Relaxed structures: amorphous Co40Fe35Nb17B8

A learned potential made each cell by melting and quenching, and DFT then relaxed it at 0 K.

A cell of the glass, with its volume free (B8Co39Fe34Nb17), relaxed in r2SCAN:
98
Lattice="10.5697 0 0 0 10.5697 0 0 0 10.5697" pbc="T T T"
Nb 2.047 2.884 0.252
Fe 1.671 5.427 0.328
Fe 0.775 8.093 0.337
Co 5.905 0.852 0.457
Co 9.291 10.337 0.48
Co 1.086 10.48 0.53
Co 3.478 0.465 0.672
B 7.574 6.947 1.026
Co 10.309 1.941 1.092
Fe 4.419 4.629 1.11
Nb 9.607 5.897 1.073
Fe 3.052 7.182 1.188
Nb 7.191 9.303 1.451
Co 8.773 3.561 1.695
Fe 6.333 2.866 1.845
Fe 5.655 7.018 1.802
Co 4.361 9.165 1.828
Co 4.02 2.352 2.138
Co 0.537 4.091 2.085
Co 9.671 8.289 2.124
Fe 1.762 1.271 2.321
Fe 8.139 1.275 2.305
Fe 7.234 5.28 2.474
Co 1.019 6.863 2.498
Fe 1.752 9.186 2.499
Fe 2.576 4.898 2.672
Fe 10.083 10.532 2.703
Fe 5.782 0.527 2.823
Fe 7.88 7.441 3.219
Co 10.35 2.432 3.513
Nb 3.74 7.226 3.631
Fe 3.559 0.002 3.693
Co 9.645 5.675 3.682
Co 7.989 3.368 3.825
Nb 5.22 4.498 3.814
Fe 5.695 8.85 3.831
B 6.104 6.699 3.943
Co 7.811 10.026 3.992
B 7.055 1.575 4.135
Fe 2.536 2.748 4.079
Fe 1.049 0.419 4.441
Co 4.947 1.918 4.474
Fe 1.276 6.582 4.733
Nb 9.832 8.481 4.775
Fe 0.69 4.285 4.857
Fe 9.158 1.081 5.016
Fe 3.146 5.15 5.037
Nb 2.13 8.834 5.273
B 0.781 2.198 5.428
Nb 7.722 5.613 5.391
B 4.033 3.27 5.497
Co 7.161 8.174 5.489
Co 6.796 2.933 5.794
Co 9.299 3.389 5.761
B 10.067 6.269 5.77
Fe 5.167 6.873 5.872
Nb 6.246 0.352 6.02
Co 4.509 9.143 5.965
Nb 2.899 1.015 6.178
Co 5.252 4.599 6.537
Fe 2.425 3.7 6.634
B 1.111 5.519 6.56
Co 8.588 10.068 6.702
Fe 0.358 10.347 6.713
Co 2.948 6.446 6.872
Co 0.71 7.502 7.077
Co 4.721 2.356 7.185
Fe 0.392 2.794 7.343
Fe 8.43 1.898 7.407
Co 9.844 5.113 7.401
Nb 8.707 7.568 7.483
Co 6.42 8.794 7.63
Co 2.676 9.015 7.57
Co 7.57 4.192 7.736
Co 6.236 6.144 7.974
Fe 4.498 7.814 8.218
Co 1.503 4.755 8.539
Nb 4.553 0.188 8.58
Fe 2.559 2.236 8.566
Fe 6.443 2.337 8.743
Nb 4.063 4.601 8.767
Co 10.134 9.314 8.761
Co 1.872 0.091 8.923
B 1.301 8.505 8.858
Nb 7.554 10.34 9.061
Nb 10.281 1.214 9.165
Co 0.077 6.624 9.218
Co 2.474 6.885 9.163
Co 8.424 5.923 9.275
Nb 9.864 3.862 9.746
Fe 6.783 7.589 9.756
Fe 4.583 2.602 10.213
Fe 4.67 6.519 10.214
Co 2.981 8.936 10.177
Fe 8.958 8.115 10.325
Co 5.309 9.184 10.259
Co 8.021 2.012 10.494
Nb 6.768 4.747 10.495

A cell of the glass, with its volume free (B8Co41Fe36Nb17), relaxed in r2SCAN:
102
Lattice="10.7155 0 0 0 10.7155 0 0 0 10.7155" pbc="T T T"
Fe 7.082 2.062 0.093
Nb 7.717 4.751 0.164
Nb 0.694 7.813 0.198
Fe 8.822 0.484 0.324
Fe 5.099 3.693 0.505
Fe 7.04 7.378 0.462
B 0.124 0.856 0.582
Fe 9.375 2.779 0.72
Nb 0.3 5.029 0.694
Fe 6.722 10.189 1.016
Co 9.163 6.868 1.101
Co 3.417 1.883 1.209
Co 0.961 2.537 1.213
Co 3.237 8.167 1.23
Co 1.73 10.533 1.271
Co 2.815 4.218 1.428
Fe 4.214 10.319 1.424
Co 5.401 5.873 1.612
Fe 10.269 9.603 1.629
Fe 5.763 1.5 1.978
Fe 5.573 8.271 2.048
Co 1.934 6.269 2.156
Co 6.699 3.678 2.294
B 8.419 10.586 2.302
Co 9.17 4.39 2.439
Fe 8.036 8.523 2.486
Fe 10.241 1.151 2.563
Fe 7.606 6.055 2.937
Fe 4.424 3.254 2.969
Co 1.666 8.653 2.98
B 2.743 10.538 3.031
Fe 8.08 1.809 3.087
Co 0.698 4.417 3.221
Nb 10.299 7.19 3.17
Fe 3.845 6.843 3.28
Nb 1.966 2.074 3.367
B 0.994 10.517 3.386
Co 4.294 0.971 3.683
Co 4.305 9.317 3.688
Fe 9.554 9.844 3.894
Fe 2.875 4.633 4.047
Nb 6.701 10.233 3.987
Co 6.055 7.398 4.196
Co 7.903 3.811 4.382
Co 10.072 2.922 4.474
Nb 5.642 4.906 4.472
Co 6.106 2.203 4.599
Co 1.482 6.533 4.552
Co 9.632 5.486 4.751
Fe 0.082 0.806 5.007
Co 2.871 8.334 5.015
Fe 2.474 0.021 5.16
Co 0.554 8.935 5.304
Nb 8.321 7.938 5.401
B 7.758 5.515 5.526
Fe 8.096 1.591 5.849
Fe 1.711 2.299 5.81
B 10.58 7.065 5.782
Fe 4.784 0.231 5.927
Nb 3.738 6.27 5.974
Fe 5.392 8.516 6.103
Nb 3.99 3.07 6.214
Nb 0.882 4.694 6.151
Co 9.271 10.266 6.209
Fe 8.939 3.867 6.516
Co 6.609 3.673 6.585
Co 6.404 6.412 6.726
Fe 7.128 10.012 6.942
Co 10.23 2.053 7.045
Co 1.635 7.313 6.982
Co 3.054 9.264 7.024
Fe 9.229 6.163 7.14
Nb 1.05 0.106 7.523
Co 6.145 1.428 7.454
Co 3.41 1.034 7.779
Fe 4.882 4.918 7.867
Co 2.578 5.173 7.865
Nb 10.214 8.442 7.933
Fe 1.672 2.787 8.081
Co 5.039 9.834 8.137
Co 4.36 7.419 8.22
Co 7.57 4.972 8.323
Co 9.034 0.203 8.405
Co 7.123 7.999 8.359
Fe 8.152 2.456 8.626
Nb 10.214 4.251 8.857
Co 5.864 3.235 9.027
Co 0.831 6.415 8.975
Co 7.03 10.497 9.365
Fe 10.504 1.754 9.466
Co 5.944 6.158 9.55
Fe 9.104 6.61 9.506
Co 3.445 3.342 9.552
B 1.777 4.702 9.577
Nb 2.709 9.223 9.551
Fe 0.187 10.09 9.911
Nb 4.844 0.938 9.983
Fe 2.09 1.177 10.005
B 1.347 3.182 10.134
Fe 5.244 8.655 10.213
Fe 8.691 8.916 10.227
Nb 3.406 6.178 10.35

A cell of the glass, with its volume free (B8Co39Fe34Nb17), relaxed in r2SCAN:
98
Lattice="10.5851 0 0 0 10.5851 0 0 0 10.5851" pbc="T T T"
Co 7.41 5.271 0.122
Co 3.514 7.304 0.117
Nb 4.525 1.236 0.186
Fe 8.313 1.35 0.464
Co 10.245 8.118 0.526
Co 2.026 2.012 0.74
Fe 5.684 7.412 0.742
Fe 6.498 9.886 0.743
Co 3.003 4.127 0.761
Nb 1.398 6.024 0.991
Co 8.005 7.545 1.058
Co 5.265 3.785 1.19
Co 1.845 8.684 1.213
Nb 0.185 0.081 1.317
Co 4.219 9.263 1.406
Nb 10.445 3.165 1.452
Co 7.924 3.656 1.74
Fe 9.356 5.691 1.76
Fe 6.398 1.896 1.881
Co 8.658 9.586 1.896
Co 2.769 0.339 2.119
Nb 6.192 5.721 2.443
B 7.198 0.115 2.581
Fe 4.089 2.376 2.837
Co 8.779 1.461 2.854
Nb 10.439 7.974 2.942
Co 5.061 0.242 3.002
Fe 3.702 4.801 2.954
Nb 3.185 7.288 2.965
Co 1.873 3.254 3.112
Nb 6.079 8.519 3.106
B 8.15 4.95 3.308
Fe 0.954 5.436 3.383
Fe 0.471 1.313 3.593
Co 8.059 7.191 3.557
Co 1.697 9.594 3.565
Fe 9.742 3.776 3.836
B 7.83 3.143 3.873
B 9.578 5.886 3.904
Fe 6.769 1.344 4.287
Fe 5.784 3.576 4.281
Co 8.32 9.799 4.278
Fe 3.813 9.426 4.492
Fe 2.602 1.158 4.552
Fe 4.991 5.908 4.805
B 5.899 10.063 4.928
Co 2.52 5.452 5.093
Fe 1.476 7.73 5.135
Co 3.643 3.402 5.213
Fe 1.019 3.169 5.315
Co 0.163 9.825 5.255
Fe 9.508 7.677 5.377
Nb 9.246 1.445 5.47
Nb 7.863 5.442 5.488
Fe 4.664 1.141 5.591
Fe 7.015 8.319 5.625
Co 0.038 5.569 5.687
B 0.998 1.092 5.932
B 9.55 3.685 5.945
Co 3.67 7.525 5.906
Co 7.438 3.088 6.066
B 5.85 4.588 6.261
Co 6.799 0.487 6.548
Fe 4.971 9.326 6.706
Fe 8.753 9.698 6.775
Fe 2.683 2.028 7.018
Nb 2.3 9.84 6.967
Co 1.861 4.249 7.226
Co 4.012 5.073 7.183
Fe 1.687 6.575 7.223
Nb 5.862 6.777 7.304
Co 0.054 2.524 7.476
Fe 8.502 7.213 7.503
Fe 0.06 8.332 7.492
Co 10.57 0.248 7.593
Nb 5.541 2.779 7.656
Fe 9.71 4.72 7.669
Co 6.894 9.248 8.09
Co 4.343 0.528 8.188
Fe 8.342 1.945 8.17
Co 7.365 4.812 8.24
Co 3.598 7.603 8.295
Co 2.039 1.182 9.094
Co 3.564 3.124 9.169
Fe 2.602 5.543 9.201
Fe 6.515 0.698 9.277
Co 1.47 7.643 9.438
Nb 0.991 3.708 9.535
Fe 7.131 7.299 9.474
Fe 5.101 8.958 9.508
Co 0.671 9.708 9.514
Nb 9.75 6.307 9.599
Fe 10.35 1.396 9.739
Nb 5.089 5.314 9.721
Nb 8.803 9.563 9.659
Co 9.001 3.553 9.852
Co 6.672 2.976 10.018
Fe 2.906 9.781 10.002

A cell of the glass, with its volume free (B8Co41Fe36Nb17), relaxed in r2SCAN:
102
Lattice="10.7022 0 0 0 10.7022 0 0 0 10.7022" pbc="T T T"
Fe 4.175 2.183 0.312
Co 8.881 3.8 0.334
Fe 0.139 5.403 0.604
Nb 7.307 7.726 0.724
Fe 2.311 3.702 0.82
Co 6.293 2.923 0.979
B 1.676 8.134 1.019
Co 6.27 0.192 1.094
Fe 8.338 1.624 1.18
Co 10.507 1.05 1.28
Fe 10.282 7.73 1.258
Co 5.12 8.769 1.337
Fe 8.925 9.816 1.256
Fe 3.668 10.689 1.31
Fe 6.494 5.159 1.649
Co 4.613 6.448 1.599
Fe 8.811 5.658 1.731
Fe 1.183 9.923 1.718
Nb 1.999 6.035 1.933
Fe 2.308 1.805 2.25
Nb 0.02 3.355 2.273
Fe 4.122 4.037 2.354
Co 3.129 8.449 2.489
Co 4.838 1.682 2.604
Co 8.228 3.596 2.74
B 0.609 0.8 3.069
Co 7.067 1.488 3.104
Fe 7.247 9.826 3.092
Fe 10.016 9.817 3.331
Co 10.64 5.684 3.398
Nb 8.664 7.595 3.354
Co 4.814 10.083 3.379
Nb 5.827 7.092 3.65
Co 9.465 1.515 3.662
Fe 1.044 7.988 3.722
Co 2.399 10.577 3.714
Fe 6.027 3.777 3.761
Fe 2.033 4.069 3.776
Co 3.474 6.327 3.815
Co 8.023 5.41 4.301
Fe 3.453 2.123 4.417
Fe 1.019 1.921 4.688
Fe 7.99 3.031 5.026
Co 4.206 4.332 5.117
Nb 5.693 1.35 5.217
Fe 6.031 9.224 5.175
Fe 8.033 0.554 5.34
Nb 3.344 8.673 5.293
Nb 10.361 4.045 5.443
B 6.265 5.338 5.44
Fe 10.053 7.037 5.398
Co 8.565 9.104 5.363
Nb 0.284 10.202 5.616
B 9.766 1.735 5.713
Nb 1.9 5.957 5.7
Co 4.628 6.513 5.959
Co 7.122 7.32 6.04
Co 2.283 3.242 6.178
Co 2.615 0.56 6.28
Co 6.125 3.604 6.548
Co 1.223 8.126 6.743
Nb 8.317 5.452 6.938
Co 4.734 10.427 6.895
Co 4.16 2.288 7.009
Fe 8.412 2.437 7.266
Fe 7.07 9.689 7.292
Co 9.202 0.241 7.375
Co 5.256 8.145 7.449
Nb 0.537 1.951 7.525
Co 10.601 6.166 7.539
Co 3.727 4.7 7.559
Fe 1.264 4.411 7.83
Nb 9.469 8.429 7.751
Co 6.32 1.217 7.913
Fe 5.827 5.67 7.911
Co 2.938 9.28 7.91
Fe 3.352 6.974 8.135
B 7.175 3.88 8.234
Co 0.892 10.246 8.208
Fe 9.459 4.009 8.65
Co 7.343 7.646 8.788
Fe 3.816 0.871 8.85
Fe 5.329 3.182 9.007
Co 2.855 3.097 9.066
B 0.226 5.356 9.317
Nb 0.856 7.623 9.543
Fe 9.724 1.427 9.645
Nb 5.192 9.535 9.586
Fe 7.58 2.44 9.655
Nb 7.87 10.35 9.659
Fe 2.302 5.335 9.775
Co 9.147 6.319 9.775
B 5.829 1.185 9.943
Co 5.361 6.929 9.857
Co 7.13 5.039 9.962
Fe 0.477 3.347 10.07
B 9.188 8.367 10.144
Co 10.575 9.895 10.235
Fe 2.561 9.488 10.303
Nb 1.698 1.133 10.377
Co 4.501 4.791 10.526
Co 3.296 7.352 10.666
